Relaxed structures from a DFT study of flake-C10 adsorbed on Ru(10-15)

They can include metastable forms and reference structures, such as a clean host or a free molecule. Learned potentials proposed many of the starting structures, and made any amorphous part.

A slab (C10Ru100), relaxed in rev-vdW-DF2 with the first 50 atoms held:
110
Lattice="14.2115 0 0 -6.4626 11.9131 0 0 0 22.5" pbc="T T F"
Ru 7.378 0.919 6
Ru 6.086 3.301 6
Ru 4.793 5.684 6
Ru 3.501 8.067 6
Ru 2.208 10.449 6
Ru 0.273 0.148 6.134
Ru -1.02 2.53 6.134
Ru -2.312 4.913 6.134
Ru -3.605 7.296 6.134
Ru -4.897 9.678 6.134
Ru 4.793 1.058 6.804
Ru 3.501 3.441 6.804
Ru 2.208 5.824 6.804
Ru 0.916 8.206 6.804
Ru -0.377 10.589 6.804
Ru 11.899 0.287 6.937
Ru 10.607 2.67 6.937
Ru 9.314 5.053 6.937
Ru 8.022 7.435 6.937
Ru 6.729 9.818 6.937
Ru 2.208 1.198 7.607
Ru 0.916 3.581 7.607
Ru -0.377 5.963 7.607
Ru -1.669 8.346 7.607
Ru -2.962 10.729 7.607
Ru 9.314 0.427 7.741
Ru 8.022 2.81 7.741
Ru 6.729 5.192 7.741
Ru 5.437 7.575 7.741
Ru 4.144 9.957 7.741
Ru -0.377 1.338 8.411
Ru -1.669 3.72 8.411
Ru -2.962 6.103 8.411
Ru -4.254 8.485 8.411
Ru -5.547 10.868 8.411
Ru 6.729 0.567 8.544
Ru 5.437 2.949 8.544
Ru 4.144 5.332 8.544
Ru 2.852 7.714 8.544
Ru 1.559 10.097 8.544
Ru 11.25 1.477 9.214
Ru 9.957 3.86 9.214
Ru 8.665 6.242 9.214
Ru 7.372 8.625 9.214
Ru 6.08 11.008 9.214
Ru 4.144 0.706 9.348
Ru 2.852 3.089 9.348
Ru 1.559 5.471 9.348
Ru 0.267 7.854 9.348
Ru -1.026 10.237 9.348
Ru 8.676 1.613 10.009
Ru 7.379 4.002 10.011
Ru 6.09 6.389 10.022
Ru 4.796 8.767 10.02
Ru 3.504 11.158 10.026
Ru 1.571 0.852 10.132
Ru 0.289 3.209 10.083
Ru -1.011 5.619 10.059
Ru -2.319 8.017 10.102
Ru -3.608 10.399 10.098
Ru 6.088 1.753 10.799
Ru 4.786 4.143 10.804
Ru 3.479 6.511 10.823
Ru 2.194 8.903 10.764
Ru 0.897 11.279 10.83
Ru 13.163 0.973 10.943
Ru 11.857 3.322 10.907
Ru 10.541 5.745 10.934
Ru 9.268 8.117 10.94
Ru 7.996 10.51 10.934
Ru 3.485 1.883 11.648
Ru 0.901 6.67 11.606
Ru 9.271 3.48 11.747
Ru 2.178 4.266 11.659
Ru 6.705 8.262 11.74
Ru -0.387 9.021 11.658
Ru 5.415 10.646 11.733
Ru -1.698 11.422 11.658
Ru 10.594 1.11 11.752
Ru 7.98 5.877 11.759
Ru -0.398 4.38 12.213
Ru 0.91 2.028 12.345
Ru -1.746 6.772 12.27
Ru -4.313 11.539 12.335
Ru -3.053 9.219 12.36
Ru 7.988 1.266 12.482
Ru 6.668 3.627 12.484
Ru 5.398 6.006 12.48
Ru 4.108 8.342 12.484
Ru 2.793 10.808 12.49
Ru 11.222 4.539 13.082
Ru 8.681 9.355 13.094
Ru 7.404 11.747 13.091
Ru 5.498 1.41 13.234
Ru 12.66 2.242 13.193
Ru 4.188 3.805 13.243
Ru 10.083 6.987 13.182
Ru 2.825 6.157 13.337
Ru 1.734 8.629 13.306
Ru 0.274 10.923 13.315
C -1.779 8.604 13.821
C 0.499 4.421 14.073
C -0.435 9.063 14.121
C -0.814 3.902 14.334
C 1.029 5.688 14.336
C -2.284 7.341 14.265
C -1.763 4.954 14.615
C 0.425 8.052 14.637
C -1.35 6.323 14.754
C 0.082 6.683 14.819

A slab (C10Ru100), relaxed in rev-vdW-DF2 with the first 50 atoms held:
110
Lattice="14.2115 0 0 -6.4626 11.9131 0 0 0 22.5" pbc="T T F"
Ru 7.378 0.919 6
Ru 6.086 3.301 6
Ru 4.793 5.684 6
Ru 3.501 8.067 6
Ru 2.208 10.449 6
Ru 0.273 0.148 6.134
Ru -1.02 2.53 6.134
Ru -2.312 4.913 6.134
Ru -3.605 7.296 6.134
Ru -4.897 9.678 6.134
Ru 4.793 1.058 6.804
Ru 3.501 3.441 6.804
Ru 2.208 5.824 6.804
Ru 0.916 8.206 6.804
Ru -0.377 10.589 6.804
Ru 11.899 0.287 6.937
Ru 10.607 2.67 6.937
Ru 9.314 5.053 6.937
Ru 8.022 7.435 6.937
Ru 6.729 9.818 6.937
Ru 2.208 1.198 7.607
Ru 0.916 3.581 7.607
Ru -0.377 5.963 7.607
Ru -1.669 8.346 7.607
Ru -2.962 10.729 7.607
Ru 9.314 0.427 7.741
Ru 8.022 2.81 7.741
Ru 6.729 5.192 7.741
Ru 5.437 7.575 7.741
Ru 4.144 9.957 7.741
Ru -0.377 1.338 8.411
Ru -1.669 3.72 8.411
Ru -2.962 6.103 8.411
Ru -4.254 8.485 8.411
Ru -5.547 10.868 8.411
Ru 6.729 0.567 8.544
Ru 5.437 2.949 8.544
Ru 4.144 5.332 8.544
Ru 2.852 7.714 8.544
Ru 1.559 10.097 8.544
Ru 11.25 1.477 9.214
Ru 9.957 3.86 9.214
Ru 8.665 6.242 9.214
Ru 7.372 8.625 9.214
Ru 6.08 11.008 9.214
Ru 4.144 0.706 9.348
Ru 2.852 3.089 9.348
Ru 1.559 5.471 9.348
Ru 0.267 7.854 9.348
Ru -1.026 10.237 9.348
Ru 8.667 1.619 10.023
Ru 7.381 3.986 10.028
Ru 6.087 6.392 9.962
Ru 4.788 8.78 9.998
Ru 1.574 0.853 10.122
Ru 0.276 3.234 10.118
Ru -1.02 5.607 10.118
Ru -2.312 7.99 10.122
Ru -3.597 10.382 10.128
Ru 3.513 11.15 10.054
Ru 3.426 6.508 10.739
Ru 6.07 1.759 10.794
Ru 4.772 4.093 10.808
Ru 2.171 8.931 10.79
Ru 0.898 11.296 10.801
Ru 11.888 3.357 10.937
Ru 9.31 8.128 10.939
Ru 13.17 0.947 10.964
Ru 10.591 5.749 10.95
Ru 8.031 10.513 10.952
Ru 2.187 4.213 11.649
Ru 0.844 6.658 11.626
Ru -0.449 9.059 11.63
Ru 10.588 1.135 11.746
Ru 3.494 1.911 11.667
Ru 9.324 3.48 11.739
Ru 8.001 5.877 11.71
Ru -1.684 11.437 11.684
Ru 6.717 8.243 11.751
Ru 5.438 10.642 11.839
Ru 0.864 2.009 12.342
Ru -0.416 4.387 12.338
Ru -1.68 6.776 12.338
Ru -4.26 11.6 12.345
Ru 5.312 6.008 12.354
Ru -2.988 9.155 12.359
Ru 7.978 1.261 12.483
Ru 4.018 8.39 12.515
Ru 6.78 3.712 12.61
Ru 2.862 10.817 12.59
Ru 12.589 2.206 13.098
Ru 11.313 4.577 13.097
Ru 9.954 6.918 13.11
Ru 8.787 9.353 13.086
Ru 7.448 11.732 13.126
Ru 5.509 1.483 13.242
Ru 2.752 6.155 13.205
Ru 0.293 10.994 13.244
Ru 1.515 8.595 13.269
Ru 4.293 3.952 13.379
C 5.424 9.572 13.745
C 7.991 6.59 13.772
C 7.483 7.974 13.842
C 7.049 5.469 13.869
C 6.109 8.273 14.112
C 4.036 9.827 14.084
C 5.707 5.715 14.35
C 5.234 7.092 14.458
C 3.798 7.37 14.478
C 3.212 8.677 14.48

A slab (C10Ru100), relaxed in rev-vdW-DF2 with the first 50 atoms held:
110
Lattice="14.2115 0 0 -6.4626 11.9131 0 0 0 22.5" pbc="T T F"
Ru 7.378 0.919 6
Ru 6.086 3.301 6
Ru 4.793 5.684 6
Ru 3.501 8.067 6
Ru 2.208 10.449 6
Ru 0.273 0.148 6.134
Ru -1.02 2.53 6.134
Ru -2.312 4.913 6.134
Ru -3.605 7.296 6.134
Ru -4.897 9.678 6.134
Ru 4.793 1.058 6.804
Ru 3.501 3.441 6.804
Ru 2.208 5.824 6.804
Ru 0.916 8.206 6.804
Ru -0.377 10.589 6.804
Ru 11.899 0.287 6.937
Ru 10.607 2.67 6.937
Ru 9.314 5.053 6.937
Ru 8.022 7.435 6.937
Ru 6.729 9.818 6.937
Ru 2.208 1.198 7.607
Ru 0.916 3.581 7.607
Ru -0.377 5.963 7.607
Ru -1.669 8.346 7.607
Ru -2.962 10.729 7.607
Ru 9.314 0.427 7.741
Ru 8.022 2.81 7.741
Ru 6.729 5.192 7.741
Ru 5.437 7.575 7.741
Ru 4.144 9.957 7.741
Ru -0.377 1.338 8.411
Ru -1.669 3.72 8.411
Ru -2.962 6.103 8.411
Ru -4.254 8.485 8.411
Ru -5.547 10.868 8.411
Ru 6.729 0.567 8.544
Ru 5.437 2.949 8.544
Ru 4.144 5.332 8.544
Ru 2.852 7.714 8.544
Ru 1.559 10.097 8.544
Ru 11.25 1.477 9.214
Ru 9.957 3.86 9.214
Ru 8.665 6.242 9.214
Ru 7.372 8.625 9.214
Ru 6.08 11.008 9.214
Ru 4.144 0.706 9.348
Ru 2.852 3.089 9.348
Ru 1.559 5.471 9.348
Ru 0.267 7.854 9.348
Ru -1.026 10.237 9.348
Ru 8.654 1.61 10.006
Ru 7.39 4.002 10.024
Ru 6.092 6.4 10.027
Ru 4.776 8.76 10.004
Ru 3.478 11.14 10.016
Ru 1.582 0.847 10.108
Ru 0.281 3.244 10.109
Ru -1.024 5.621 10.117
Ru -2.319 7.992 10.125
Ru -3.599 10.37 10.115
Ru 6.086 1.76 10.809
Ru 4.8 4.147 10.8
Ru 3.498 6.523 10.807
Ru 2.195 8.871 10.773
Ru 0.881 11.298 10.775
Ru 11.882 3.376 10.94
Ru 8.019 10.504 10.941
Ru 13.197 0.99 10.952
Ru 10.585 5.72 10.985
Ru 9.275 8.137 10.984
Ru 3.508 1.886 11.629
Ru 2.2 4.296 11.632
Ru 0.885 6.649 11.639
Ru -0.417 9.027 11.629
Ru -1.696 11.417 11.636
Ru 10.623 1.105 11.726
Ru 8.001 5.882 11.748
Ru 5.43 10.688 11.718
Ru 9.297 3.5 11.758
Ru 6.706 8.27 11.78
Ru 0.991 2.082 12.307
Ru -0.398 4.457 12.326
Ru -2.996 9.149 12.349
Ru -4.232 11.538 12.326
Ru -1.724 6.795 12.35
Ru 6.664 3.637 12.487
Ru 5.385 5.989 12.487
Ru 2.727 10.731 12.536
Ru 7.946 1.238 12.616
Ru 4.066 8.366 12.612
Ru 12.788 2.287 13.111
Ru 10.016 6.976 13.121
Ru 7.607 11.859 13.113
Ru 5.461 1.432 13.248
Ru 4.18 3.808 13.233
Ru 11.274 4.491 13.193
Ru 2.884 6.177 13.247
Ru 1.536 8.533 13.232
Ru 8.635 9.386 13.192
Ru 0.24 10.932 13.23
C 5.609 9.56 13.549
C 9.772 1.816 13.583
C 9.715 0.408 13.793
C 4.384 10.262 13.77
C 10.903 2.533 14.165
C 6.813 10.121 14.163
C 4.268 11.534 14.483
C 11.899 1.717 14.762
C 6.66 11.396 14.765
C 11.916 0.274 14.938

A slab (C10Ru100), relaxed in rev-vdW-DF2 with the first 50 atoms held:
110
Lattice="14.2115 0 0 -6.4626 11.9131 0 0 0 22.5" pbc="T T F"
Ru 7.378 0.919 6
Ru 6.086 3.301 6
Ru 4.793 5.684 6
Ru 3.501 8.067 6
Ru 2.208 10.449 6
Ru 0.273 0.148 6.134
Ru -1.02 2.53 6.134
Ru -2.312 4.913 6.134
Ru -3.605 7.296 6.134
Ru -4.897 9.678 6.134
Ru 4.793 1.058 6.804
Ru 3.501 3.441 6.804
Ru 2.208 5.824 6.804
Ru 0.916 8.206 6.804
Ru -0.377 10.589 6.804
Ru 11.899 0.287 6.937
Ru 10.607 2.67 6.937
Ru 9.314 5.053 6.937
Ru 8.022 7.435 6.937
Ru 6.729 9.818 6.937
Ru 2.208 1.198 7.607
Ru 0.916 3.581 7.607
Ru -0.377 5.963 7.607
Ru -1.669 8.346 7.607
Ru -2.962 10.729 7.607
Ru 9.314 0.427 7.741
Ru 8.022 2.81 7.741
Ru 6.729 5.192 7.741
Ru 5.437 7.575 7.741
Ru 4.144 9.957 7.741
Ru -0.377 1.338 8.411
Ru -1.669 3.72 8.411
Ru -2.962 6.103 8.411
Ru -4.254 8.485 8.411
Ru -5.547 10.868 8.411
Ru 6.729 0.567 8.544
Ru 5.437 2.949 8.544
Ru 4.144 5.332 8.544
Ru 2.852 7.714 8.544
Ru 1.559 10.097 8.544
Ru 11.25 1.477 9.214
Ru 9.957 3.86 9.214
Ru 8.665 6.242 9.214
Ru 7.372 8.625 9.214
Ru 6.08 11.008 9.214
Ru 4.144 0.706 9.348
Ru 2.852 3.089 9.348
Ru 1.559 5.471 9.348
Ru 0.267 7.854 9.348
Ru -1.026 10.237 9.348
Ru 8.667 1.626 10.024
Ru 7.384 4.007 10.023
Ru 6.094 6.39 10.017
Ru 4.8 8.772 10.022
Ru 3.505 11.144 10.025
Ru 1.556 0.86 10.098
Ru 0.276 3.232 10.136
Ru -1.012 5.599 10.097
Ru -2.306 7.988 10.082
Ru -3.607 10.387 10.081
Ru 6.063 1.758 10.822
Ru 4.794 4.141 10.799
Ru 3.498 6.53 10.798
Ru 2.192 8.893 10.821
Ru 0.899 11.284 10.787
Ru 13.167 0.975 10.929
Ru 11.873 3.358 10.929
Ru 10.562 5.744 10.939
Ru 7.989 10.489 10.938
Ru 9.271 8.113 10.968
Ru 3.466 1.897 11.624
Ru 2.175 4.266 11.645
Ru 0.893 6.641 11.626
Ru -0.386 9.04 11.566
Ru -1.682 11.43 11.564
Ru 10.564 1.106 11.746
Ru 9.293 3.498 11.75
Ru 7.989 5.867 11.766
Ru 6.689 8.262 11.767
Ru 5.415 10.647 11.752
Ru 0.851 2.022 12.332
Ru -0.428 4.378 12.332
Ru -1.683 6.732 12.312
Ru -2.983 9.176 12.284
Ru -4.322 11.597 12.312
Ru 7.991 1.24 12.48
Ru 6.685 3.624 12.486
Ru 5.366 5.999 12.487
Ru 4.097 8.398 12.483
Ru 2.806 10.789 12.48
Ru 12.575 2.196 13.08
Ru 11.259 4.537 13.094
Ru 7.357 11.729 13.094
Ru 4.171 3.821 13.224
Ru 2.888 6.184 13.223
Ru 10.077 6.998 13.159
Ru 8.772 9.399 13.157
Ru 5.388 1.427 13.348
Ru 1.549 8.511 13.346
Ru 0.283 10.953 13.306
C -1.303 7.337 14.181
C -3.637 11.614 14.194
C -2.574 7.976 14.261
C -3.787 10.199 14.262
C 4.043 0.362 14.403
C -0.086 7.997 14.404
C -2.588 9.409 14.514
C -0.074 9.354 14.679
C -1.27 11.55 14.672
C -1.286 10.118 14.793
